Relaxed surfaces of ScB2 (P6/mmm)

Miller indices refer to the conventional cell with roughly a = 3.1 Å, c = 3.5 Å. A slab's termination, or an adsorbate's site, needn't be the most stable one. Unless it was free, the lattice is the bulk crystal's, which may come from another functional.

A (10-11) slab (14 B and 7 Sc atoms), relaxed in r2SCAN:
21
Lattice="3.1419 0 0 1.571 4.4536 0 0 0 28.5426" pbc="T T F"
B 1.571 0.881 7.674
Sc 3.142 2.789 7.753
B 3.142 0.312 8.151
B 1.571 3.586 9.596
Sc 1.571 1.123 10.007
B 3.142 3.065 10.31
B 3.142 1.965 11.765
Sc 1.571 3.914 12.101
B 1.571 1.419 12.484
B 1.571 0.307 13.916
Sc 3.142 2.258 14.271
B 1.571 4.209 14.627
B 1.571 3.096 16.058
Sc 1.571 0.601 16.441
B 3.142 2.55 16.778
B 3.142 1.45 18.233
Sc 1.571 3.392 18.536
B 1.571 0.929 18.946
B 3.142 4.203 20.392
Sc 3.142 1.726 20.79
B 1.571 3.634 20.869

A (21-31) slab (22 B and 11 Sc atoms), relaxed in r2SCAN:
33
Lattice="4.7226 0 0 -0.5032 6.4647 0 0 0 25.1019" pbc="T T F"
Sc 2.66 2.129 7.613
B 1.873 5.977 7.762
B 2.703 4.659 7.912
B 0.347 1.803 8.54
Sc 0.445 4.23 8.512
B 1.329 0.371 8.738
B 2.882 3.847 9.432
Sc 3.229 6.402 9.607
B 3.956 2.412 9.748
B 0.824 5.977 10.418
Sc 1.598 2.047 10.581
B 1.856 4.56 10.754
B 3.949 1.662 11.412
Sc 4.22 4.176 11.556
B 0.271 0.219 11.724
B 1.861 3.794 12.383
Sc 2.129 6.302 12.551
B 2.901 2.345 12.719
B -0.232 5.92 13.378
Sc 0.541 1.963 13.546
B 0.812 4.477 13.69
B 2.906 1.579 14.348
Sc 3.164 4.093 14.521
B 3.938 0.162 14.684
B 0.805 3.727 15.354
Sc 1.03 6.202 15.495
B 1.88 2.292 15.67
B 3.432 5.768 16.364
Sc 4.316 1.909 16.59
B -0.308 4.337 16.562
B 2.058 1.481 17.19
B 2.888 0.162 17.34
Sc 2.102 4.01 17.489

A (21-33) slab (28 B and 14 Sc atoms), relaxed in r2SCAN:
42
Lattice="4.7226 0 0 -1.0451 8.2467 0 0 0 25.2193" pbc="T T F"
Sc 2.686 5.735 7.585
B 0.296 6.566 7.676
B 0.263 4.967 7.898
Sc 2.616 0.348 8.288
B 0.241 1.166 8.444
B -0.775 7.725 8.471
B 3.949 4.072 8.987
Sc 1.54 3.183 9.054
B 3.947 2.283 9.244
B 2.869 6.944 9.76
B 2.891 5.144 10.017
Sc 0.548 6.072 9.974
B 2.887 1.56 10.543
Sc 0.545 0.654 10.724
B 1.854 8.022 10.792
B 1.848 4.405 11.307
Sc 4.208 3.525 11.415
B 1.847 2.633 11.564
B 0.812 7.282 12.096
Sc 3.17 6.379 12.227
B 0.817 5.477 12.361
B 0.809 1.911 12.858
Sc 3.178 1.009 12.993
B 0.814 0.106 13.123
B -0.221 4.756 13.655
Sc 2.14 3.863 13.805
B -0.222 2.983 13.913
B 3.45 7.613 14.427
Sc 1.081 6.734 14.495
B 3.461 5.828 14.676
Sc 1.078 1.317 15.246
B 3.458 2.244 15.202
B 3.479 0.444 15.459
B 2.402 5.106 15.975
B 2.399 3.316 16.232
Sc 0.086 4.205 16.165
B 1.356 7.91 16.748
B 1.384 6.222 16.776
Sc 3.732 7.04 16.931
B 1.363 2.422 17.321
B 1.33 0.822 17.544
Sc 3.662 1.653 17.635

A (11-22) slab (20 B and 10 Sc atoms), relaxed in r2SCAN:
30
Lattice="4.7226 0 0 0 5.4419 0 0 0 25.4556" pbc="T T F"
Sc 0.031 0 7.442
B 2.324 0.804 7.655
B 2.324 4.638 7.655
B 1.299 1.831 8.61
Sc 3.628 2.721 8.559
B 1.299 3.611 8.61
B 0.258 0.907 9.785
B 0.258 4.535 9.785
Sc 2.645 0 9.868
Sc 1.576 2.721 10.94
B 3.938 1.821 10.96
B 3.938 3.621 10.96
Sc 0.535 0 12.141
B 2.904 0.908 12.151
B 2.904 4.534 12.151
B 1.857 1.813 13.304
Sc 4.226 2.721 13.314
B 1.857 3.629 13.304
Sc 3.186 0 14.516
B 0.823 0.9 14.496
B 0.823 4.542 14.496
Sc 2.116 2.721 15.588
B 4.503 1.814 15.67
B 4.503 3.628 15.67
B 3.462 0.89 16.846
B 3.462 4.552 16.846
Sc 1.133 0 16.897
B 2.437 1.917 17.801
B 2.437 3.525 17.801
Sc 0.008 2.721 18.013

A (11-22) slab (40 B and 20 Sc atoms), relaxed in r2SCAN:
60
Lattice="4.7226 0 0 0 10.8839 0 0 0 26.6284" pbc="T T F"
Sc 0.066 0 7.472
B 2.402 0.812 7.673
B 2.402 10.072 7.673
B 1.32 1.853 8.609
Sc 3.665 2.746 8.554
Sc 3.665 8.138 8.554
B 1.32 9.031 8.609
B 1.301 3.534 8.824
B 1.301 7.35 8.824
Sc 2.592 5.442 9.725
B 0.236 0.907 9.787
B 0.283 4.525 9.787
B 0.283 6.359 9.787
B 0.236 9.977 9.787
Sc 2.632 0 9.874
B 3.944 1.829 10.961
Sc 1.589 2.704 11.013
B 3.934 3.633 10.964
B 3.934 7.251 10.964
Sc 1.589 8.18 11.013
B 3.944 9.055 10.961
Sc 0.539 0 12.133
B 2.891 4.544 12.128
Sc 0.531 5.442 12.107
B 2.891 6.34 12.128
B 2.908 0.91 12.15
B 2.908 9.974 12.15
B 1.858 1.819 13.314
Sc 4.219 2.737 13.314
B 1.858 3.638 13.314
B 1.858 7.246 13.314
Sc 4.219 8.147 13.314
B 1.858 9.065 13.314
Sc 3.177 0 14.496
B 0.808 0.91 14.478
B 0.825 4.544 14.501
Sc 3.185 5.442 14.521
B 0.825 6.34 14.501
B 0.808 9.974 14.478
Sc 2.127 2.704 15.615
Sc 2.127 8.18 15.615
B 4.495 1.829 15.668
B 4.505 3.633 15.664
B 4.505 7.251 15.664
B 4.495 9.055 15.668
Sc 1.084 0 16.755
B 3.48 0.907 16.841
B 3.433 4.525 16.841
B 3.433 6.359 16.841
B 3.48 9.977 16.841
Sc 1.124 5.442 16.903
B 2.415 3.534 17.805
B 2.415 7.35 17.805
B 2.396 1.853 18.019
B 2.396 9.031 18.019
Sc 0.051 2.746 18.074
Sc 0.051 8.138 18.074
B 1.314 0.812 18.955
B 1.314 10.072 18.955
Sc 3.65 0 19.157

A (21-32) slab (48 B and 24 Sc atoms), relaxed in r2SCAN:
72
Lattice="4.7226 0 0 -1.0839 14.3699 0 0 0 25.5598" pbc="T T F"
Sc 4.635 0.041 7.513
B 1.003 4.983 7.994
B 0.186 12.333 7.981
B 1.198 13.629 8.143
Sc 3.263 4.302 8.23
B 1.883 6.218 8.256
Sc 2.559 11.54 8.307
B 4.463 2.191 8.743
B 0.785 3.597 8.898
B 3.866 9.499 8.863
B 0.173 10.856 8.92
Sc 1.516 8.694 9.122
Sc 2.118 1.51 9.177
B 2.865 6.637 9.518
B 2.333 13.746 9.546
B 4.468 0.837 9.839
B 3.874 8.096 9.834
Sc 0.468 5.915 10.128
Sc -0.064 13.079 10.187
B 1.858 3.741 10.387
B 1.286 10.93 10.433
B 2.885 5.189 10.672
B 2.313 12.382 10.728
Sc 4.196 3.068 10.981
Sc 3.622 10.276 11.07
B 0.791 0.919 11.309
B 0.255 8.121 11.293
B 1.835 2.375 11.572
B 1.268 9.562 11.591
Sc 3.127 0.229 11.907
Sc 2.604 7.425 11.86
B 3.927 5.28 12.161
B 3.356 12.474 12.214
B 0.244 6.74 12.475
B -0.318 13.924 12.51
Sc 1.562 4.601 12.753
Sc 0.993 11.774 12.807
B 2.873 2.45 13.05
B 2.31 9.634 13.085
B 3.921 3.9 13.346
B 3.35 11.095 13.399
Sc 0.512 1.776 13.653
Sc -0.05 8.949 13.7
B 1.286 6.812 13.969
B 0.719 13.999 13.988
B 2.848 1.085 14.251
B 2.3 8.254 14.267
Sc 3.655 6.099 14.49
Sc 3.082 13.306 14.578
B 0.242 3.993 14.831
B -0.331 11.186 14.888
B 1.268 5.445 15.126
B 0.696 12.634 15.173
Sc 2.619 3.296 15.373
Sc 2.087 10.46 15.432
B 3.893 1.168 15.721
B 3.404 8.278 15.726
B 0.222 2.628 16.014
B -0.311 9.738 16.042
Sc 1.521 0.495 16.383
Sc 1.038 7.681 16.438
B 2.381 5.518 16.639
B 3.411 6.876 16.697
B 1.77 12.778 16.662
B 2.815 14.183 16.817
Sc -0.004 4.835 17.253
B 0.672 10.156 17.304
Sc -0.708 12.072 17.33
B 1.356 2.745 17.417
B 2.368 4.042 17.579
B 1.551 11.392 17.566
Sc 3.726 1.964 18.047

A (0001) slab (16 B and 8 Sc atoms), relaxed in r2SCAN:
24
Lattice="3.1419 0 0 0 5.4419 0 0 0 29.0031" pbc="T T F"
Sc 0 0 7.623
B 1.571 0.948 9.191
B 0 1.814 9.224
B 0 3.628 9.224
B 1.571 4.494 9.191
Sc 0 0 10.964
Sc 1.571 2.721 10.963
B 1.571 0.904 12.749
B 0 1.811 12.729
B 0 3.631 12.729
B 1.571 4.538 12.749
Sc 0 0 14.497
Sc 1.571 2.721 14.506
B 1.571 0.91 16.274
B 0 1.817 16.254
B 0 3.625 16.254
B 1.571 4.532 16.274
Sc 0 0 18.04
Sc 1.571 2.721 18.039
B 1.571 0.907 19.779
B 0 1.773 19.812
B 0 3.669 19.812
B 1.571 4.535 19.779
Sc 1.571 2.721 21.38

A (11-21) slab (40 B and 20 Sc atoms), relaxed in r2SCAN:
60
Lattice="4.7226 0 0 1.5483 8.8958 0 0 0 29.2496" pbc="T T F"
Sc 1.555 8.889 7.503
B 2.406 0.58 8.259
B 1.603 6.538 8.305
B 3.436 1.897 8.357
B 5.476 5.237 8.447
Sc 1.076 2.633 8.783
Sc 4.051 7.069 8.805
B 1.29 0.208 9.612
B 3.453 3.101 9.601
B 4.47 4.576 9.581
B 1.781 7.629 9.625
Sc 2.142 5.172 10.331
Sc 3.681 0.707 10.381
B 1.307 1.307 11.042
B 2.354 2.777 11.03
B 4.453 5.757 11.036
B 5.473 7.221 11.058
Sc 4.719 3.332 11.723
Sc 3.132 7.78 11.743
B 0.271 0.927 12.477
B 2.359 3.885 12.467
B 3.406 5.364 12.465
B 5.493 8.327 12.482
Sc 2.634 1.475 13.197
Sc 1.047 5.919 13.189
B 4.998 2.026 13.911
B 1.316 3.51 13.906
B 3.411 6.48 13.915
B 4.452 7.957 13.922
Sc 3.677 4.063 14.622
Sc 2.09 8.516 14.628
B 2.903 0.174 15.343
B 3.944 1.657 15.339
B 1.315 4.623 15.328
B 2.357 6.1 15.334
Sc 1.586 2.209 16.053
Sc 4.721 6.661 16.061
B 3.948 2.757 16.773
B 4.998 4.253 16.768
B 2.362 7.215 16.784
B 3.409 8.694 16.783
Sc 4.223 0.351 17.526
Sc 2.636 4.8 17.506
B 1.865 0.907 18.219
B 2.912 2.377 18.207
B 5.017 5.359 18.191
B 1.314 6.823 18.214
Sc 0.538 2.977 18.869
Sc 3.626 7.407 18.918
B 0.766 0.583 19.649
B 2.929 3.476 19.637
B 3.987 4.95 19.624
B 6.02 8.004 19.668
Sc 1.716 5.511 20.444
Sc 3.143 1.051 20.467
B 5.015 7.342 20.803
B 0.783 1.787 20.892
B 4.164 6.042 20.945
B 1.813 3.104 20.99
Sc 4.213 3.69 21.746

A (30-32) slab (52 B and 26 Sc atoms), relaxed in r2SCAN:
78
Lattice="3.1419 0 0 0 23.7902 0 0 0 25.3846" pbc="T T F"
Sc 0 23.654 7.501
B 1.571 9.593 7.63
B 1.571 21.886 7.748
Sc 1.571 7.233 8.04
B 0 9.41 8.013
Sc 1.571 19.399 8.295
B 0 5.48 8.382
B 0 21.401 8.372
B 0 17.576 8.584
Sc 0 3.053 8.974
B 1.571 5.021 8.996
B 1.571 1.062 9.111
Sc 0 15.116 9.081
B 1.571 17.094 9.175
B 1.571 13.279 9.304
B 0 8.62 9.711
Sc 1.571 10.803 9.719
B 0 0.702 9.882
B 0 12.778 9.86
B 0 20.519 9.983
Sc 1.571 22.52 10.004
B 1.571 8.247 10.496
B 1.571 4.187 10.605
Sc 0 6.24 10.604
B 1.571 16.189 10.794
Sc 0 18.187 10.846
B 1.571 20.136 10.788
B 0 3.815 11.406
B 0 11.791 11.417
Sc 1.571 1.863 11.457
B 0 23.689 11.541
Sc 1.571 13.833 11.582
B 0 15.8 11.585
B 1.571 7.417 12.147
Sc 0 9.403 12.143
B 1.571 11.376 12.195
B 1.571 23.299 12.347
B 1.571 19.316 12.425
Sc 0 21.304 12.392
B 0 3.027 13.038
Sc 1.571 5.022 12.992
B 0 7.01 12.959
B 0 14.95 13.19
Sc 1.571 16.923 13.242
B 0 18.909 13.237
B 1.571 2.638 13.844
B 1.571 10.526 13.799
Sc 0 12.493 13.802
Sc 0 0.673 13.927
B 1.571 14.536 13.968
B 1.571 22.511 13.978
Sc 1.571 8.139 14.539
B 0 6.19 14.596
B 0 10.137 14.591
Sc 1.571 20.086 14.78
B 0 22.139 14.78
B 0 18.079 14.888
Sc 0 3.806 15.381
B 1.571 5.807 15.402
B 1.571 1.834 15.503
B 1.571 13.548 15.525
Sc 0 15.523 15.665
B 1.571 17.706 15.674
B 0 13.047 16.08
B 0 9.232 16.21
B 0 1.474 16.273
Sc 1.571 11.21 16.304
B 0 21.305 16.388
Sc 1.571 23.273 16.41
B 1.571 8.75 16.801
B 1.571 4.925 17.013
B 1.571 20.846 17.003
Sc 0 6.927 17.09
Sc 0 19.093 17.345
B 1.571 16.916 17.372
B 0 4.44 17.636
B 0 16.733 17.755
Sc 1.571 2.672 17.884

A (21-32) slab (24 B and 12 Sc atoms), relaxed in r2SCAN with the first 14 atoms held:
36
Lattice="4.7226 0 0 -0.542 7.1849 0 0 0 25.2637" pbc="T T F"
Sc 3.135 0.237 10.707
B 3.91 5.282 11.003
B 0.232 6.734 11.299
Sc 1.548 4.595 11.595
B 2.864 2.455 11.892
B 3.91 3.908 12.188
Sc 0.503 1.768 12.484
B 1.277 6.813 12.78
B 2.864 1.081 13.076
Sc 3.639 6.126 13.372
B 0.232 3.987 13.668
B 1.277 5.439 13.964
Sc 2.593 3.3 14.26
B 3.91 1.16 14.557
B -0.072 2.17 7.718
Sc 2.181 1.492 7.963
B 0.816 3.401 7.975
B 2.833 6.609 8.536
B 4.44 0.767 8.603
Sc 0.49 5.828 8.806
B 1.815 3.787 9.241
B 2.837 5.236 9.544
Sc 4.138 3.066 9.848
B 0.802 0.902 10.119
B 1.824 2.355 10.407
B 0.219 2.611 14.861
Sc 1.572 0.454 15.093
B 2.319 5.505 15.44
B 3.362 6.975 15.737
Sc -0.044 4.823 16.084
B 1.325 2.694 16.352
B 2.334 4.118 16.517
Sc 3.656 2.021 16.999
B -0.231 7.099 17.134
B 1.321 1.218 17.305
Sc 2.144 6.315 17.753

A (10-14) slab (52 B and 26 Sc atoms), relaxed in r2SCAN:
78
Lattice="6.2838 0 0 0 11.4407 0 0 0 25.801" pbc="T T F"
Sc 0 0.259 7.566
B 1.573 4.596 7.909
B 4.711 4.593 7.907
B 0 3.978 8.056
B 3.141 3.969 8.078
Sc 1.554 8.916 8.315
Sc 4.73 8.914 8.317
B 3.143 2.231 8.632
B 6.283 2.264 8.651
B 1.587 1.405 8.902
B 4.696 1.405 8.898
Sc 0 6.207 9.053
Sc 3.142 6.204 9.057
B 1.582 11.138 9.376
B 4.701 11.138 9.377
B 0 10.276 9.627
B 3.142 10.261 9.626
Sc 1.569 3.628 10.046
Sc 4.715 3.631 10.046
B 0 8.505 10.162
B 3.142 8.516 10.181
B 1.573 7.649 10.458
B 4.711 7.648 10.46
Sc 0.001 1.09 10.832
Sc 3.14 1.09 10.824
B 1.57 5.94 11.063
B 4.714 5.939 11.063
B -0.001 5.086 11.375
B 3.142 5.089 11.378
Sc 1.572 9.937 11.586
Sc 4.711 9.937 11.584
B 0.001 3.354 11.969
B 3.141 3.353 11.965
B 1.571 2.494 12.248
B 4.713 2.492 12.254
Sc 0.001 7.346 12.449
Sc 3.141 7.344 12.454
B 1.57 0.77 12.783
B 4.714 0.768 12.773
B 3.143 11.341 13.018
B 6.283 11.344 13.028
Sc 1.572 4.768 13.347
Sc 4.711 4.766 13.352
B 0 9.62 13.547
B 3.142 9.618 13.553
B 1.571 8.758 13.836
B 4.712 8.758 13.832
Sc 0.002 2.174 14.217
Sc 3.14 2.175 14.215
B 1.57 7.023 14.423
B 4.713 7.026 14.426
B 3.143 6.172 14.738
B 6.283 6.173 14.738
Sc 1.573 11.022 14.977
Sc 4.712 11.022 14.969
B 0.002 4.464 15.341
B 3.14 4.463 15.343
B 1.571 3.596 15.62
B 4.713 3.606 15.639
Sc 3.144 8.483 15.755
Sc 6.281 8.481 15.755
B 4.713 1.836 16.174
B 1.571 1.851 16.175
B 0.011 0.974 16.424
B 3.13 0.974 16.425
Sc 1.571 5.908 16.744
Sc 4.713 5.905 16.748
B 0.017 10.707 16.903
B 3.126 10.707 16.899
B 4.714 9.847 17.15
B 1.57 9.88 17.169
Sc 3.159 3.196 17.486
Sc 6.267 3.198 17.484
B 1.571 8.143 17.723
B 4.713 8.134 17.745
B 0.002 7.519 17.894
B 3.14 7.515 17.892
Sc 4.713 0.412 18.235

A (10-13) slab (20 B and 10 Sc atoms), relaxed in r2SCAN:
30
Lattice="3.1419 0 0 1.571 8.8918 0 0 0 24.9699" pbc="T T F"
B 3.141 8.513 7.636
Sc 1.571 4.023 7.681
B 1.571 7.919 7.84
Sc 3.142 1.353 8.633
B 1.571 6.244 8.557
B 3.141 5.434 8.867
B 3.142 3.732 9.557
B 1.571 2.904 9.923
Sc 3.142 7.768 9.857
B 1.571 1.259 10.66
Sc 1.571 5.283 10.84
B 3.142 0.438 11.046
B 1.571 7.654 11.788
Sc 3.142 2.791 11.924
B 3.142 6.822 12.147
B 3.142 5.164 12.823
Sc 1.571 0.303 13.046
B 1.571 4.332 13.182
B 1.571 2.657 13.924
Sc 1.571 6.703 14.13
B 3.142 1.835 14.31
B 3.142 0.191 15.047
Sc 3.142 4.218 15.113
B 3.142 8.254 15.413
B 3.142 6.552 16.103
Sc 1.571 1.741 16.337
B 1.571 5.742 16.413
B 1.571 4.067 17.129
B 3.142 3.473 17.334
Sc 1.571 7.963 17.289

A (22-41) slab (56 B and 28 Sc atoms), relaxed in r2SCAN:
84
Lattice="7.7198 0 0 -3.8362 10.1854 0 0 0 25.6335" pbc="T T F"
Sc 0.008 -0.001 7.491
B 0.844 2.319 7.966
B -1.653 9.012 7.963
Sc 3.224 1.206 8.131
B 0.351 3.811 8.098
B -1.048 7.564 8.111
Sc 1.339 6.332 8.182
B 5.577 0.106 8.704
B 2.339 8.689 8.704
B 4.083 3.598 8.804
B 3.514 5.075 8.806
Sc 6.342 2.428 8.915
Sc 4.456 7.456 8.917
B -0.267 4.769 9.31
B -0.893 6.433 9.317
B 0.961 1.318 9.374
B -2.237 9.825 9.378
Sc 1.929 3.603 9.806
Sc 0.08 8.782 9.754
B 4.822 0.845 10.123
B 4.178 2.517 10.128
B 2.881 5.954 10.139
B 2.261 7.638 10.137
Sc 5.191 4.864 10.518
Sc 3.266 9.949 10.555
B 0.325 2.064 10.914
B -0.309 3.749 10.898
B -1.585 7.173 10.889
B -2.216 8.847 10.908
Sc 2.582 0.965 11.272
Sc 0.654 6.066 11.255
B 3.541 3.281 11.688
B 2.909 4.96 11.693
B 1.626 8.369 11.685
B 0.988 10.063 11.681
Sc 5.798 2.184 12.038
Sc 3.886 7.277 12.046
B 0.326 1.093 12.432
B -0.952 4.492 12.418
B -1.588 6.182 12.417
B -2.868 9.579 12.43
Sc 1.297 3.4 12.817
Sc -0.611 8.489 12.817
B 4.197 0.61 13.202
B 3.555 2.31 13.203
B 2.275 5.707 13.216
B 1.639 7.397 13.216
Sc 4.52 4.612 13.588
Sc 2.609 9.704 13.595
B -0.939 3.52 13.949
B -2.223 6.929 13.941
B -2.854 8.608 13.946
B -0.301 1.826 13.953
Sc 1.941 0.738 14.361
Sc 0.033 5.823 14.379
B 2.903 3.041 14.726
B 2.272 4.716 14.745
B 0.996 8.14 14.736
B 0.362 9.825 14.72
Sc 5.14 1.939 15.079
Sc 3.215 7.025 15.115
B -0.299 0.859 15.511
B -1.574 4.251 15.497
B -2.194 5.935 15.495
B -3.491 9.372 15.505
Sc -1.242 8.286 15.828
Sc 0.606 3.107 15.879
B 3.562 0.385 16.259
B 2.924 2.064 16.256
B 1.58 5.455 16.316
B 0.954 7.12 16.324
Sc 3.95 4.433 16.716
Sc 2.065 9.46 16.719
B 4.893 6.814 16.828
B 4.324 8.291 16.829
B 6.665 1.597 16.929
B 6.067 3.2 16.929
Sc 1.299 0.498 17.503
B 1.735 4.325 17.523
Sc -0.652 5.557 17.451
B 0.336 8.078 17.536
B 2.34 2.877 17.67
B -0.158 9.57 17.668
Sc 4.515 1.705 18.142

A (31-41) slab (56 B and 28 Sc atoms), relaxed in r2SCAN:
84
Lattice="4.7226 0 0 -0.4644 17.2981 0 0 0 25.2312" pbc="T T F"
Sc -0.41 17.227 7.517
B 1.769 5.992 7.914
B 4.018 14.725 7.916
Sc 2.625 2.209 8.184
B 2.665 4.744 8.182
Sc 0.083 10.894 8.166
B 0.125 13.432 8.215
B 1.997 17.098 8.409
B -0.186 8.37 8.599
B 0.768 7.025 8.691
Sc 0.369 4.36 8.813
B 2.968 15.678 8.803
Sc 2.59 13.079 8.861
B 0.25 1.868 9.083
B 2.49 10.665 9.14
B 3.485 9.255 9.505
B 1.34 0.534 9.563
Sc 3.169 6.703 9.626
Sc 0.649 15.345 9.714
B 2.824 4.124 9.786
B 0.303 12.795 9.813
B 3.923 2.729 10.269
B 1.385 11.416 10.281
Sc 3.701 0.25 10.435
Sc 1.163 8.938 10.406
B 0.793 6.372 10.507
B 2.955 15.018 10.562
B 1.828 4.985 11.008
B 3.984 13.652 11.048
Sc 1.561 2.478 11.133
Sc 3.735 11.138 11.147
B 3.468 8.615 11.249
B 0.87 17.266 11.296
B 4.493 7.227 11.719
Sc 4.205 4.704 11.835
B 1.907 15.871 11.786
Sc 1.622 13.363 11.897
B 3.947 2.198 12.016
B 1.359 10.847 12.007
B 0.286 0.798 12.513
B 2.404 9.458 12.487
Sc 2.118 6.937 12.58
B 1.843 4.427 12.718
B 3.984 13.065 12.744
Sc 4.269 15.586 12.651
B 2.905 3.027 13.215
B 0.305 11.676 13.224
Sc 0.043 9.16 13.334
Sc 2.647 0.521 13.397
B 4.48 6.652 13.445
B 1.894 15.296 13.512
B 0.795 5.257 13.935
B 2.919 13.908 13.982
Sc 0.568 2.747 14.098
Sc 2.652 11.385 14.084
B 0.301 0.24 14.223
B 2.404 8.871 14.184
B 3.433 7.505 14.669
B 0.872 16.151 14.724
Sc 3.151 4.975 14.796
Sc 0.502 13.585 14.825
B 2.929 2.496 14.962
B 0.28 11.107 14.95
B 4.028 1.101 15.445
B 1.361 9.729 15.418
Sc 1.016 7.178 15.517
Sc 3.218 15.82 15.606
B 0.79 4.691 15.669
B 2.903 13.268 15.726
B 1.879 3.357 16.149
B 3.897 11.858 16.091
Sc 1.76 0.865 16.419
B 3.42 6.845 16.429
Sc 3.797 9.444 16.37
B 0.897 15.498 16.54
B 1.851 14.153 16.632
B 4.39 5.425 16.823
B 4.186 0.481 17.049
Sc 4.227 3.016 17.048
B 1.54 9.091 17.016
Sc 1.582 11.629 17.065
B 2.37 7.798 17.316
B -0.104 16.531 17.317
Sc 2.074 5.296 17.714
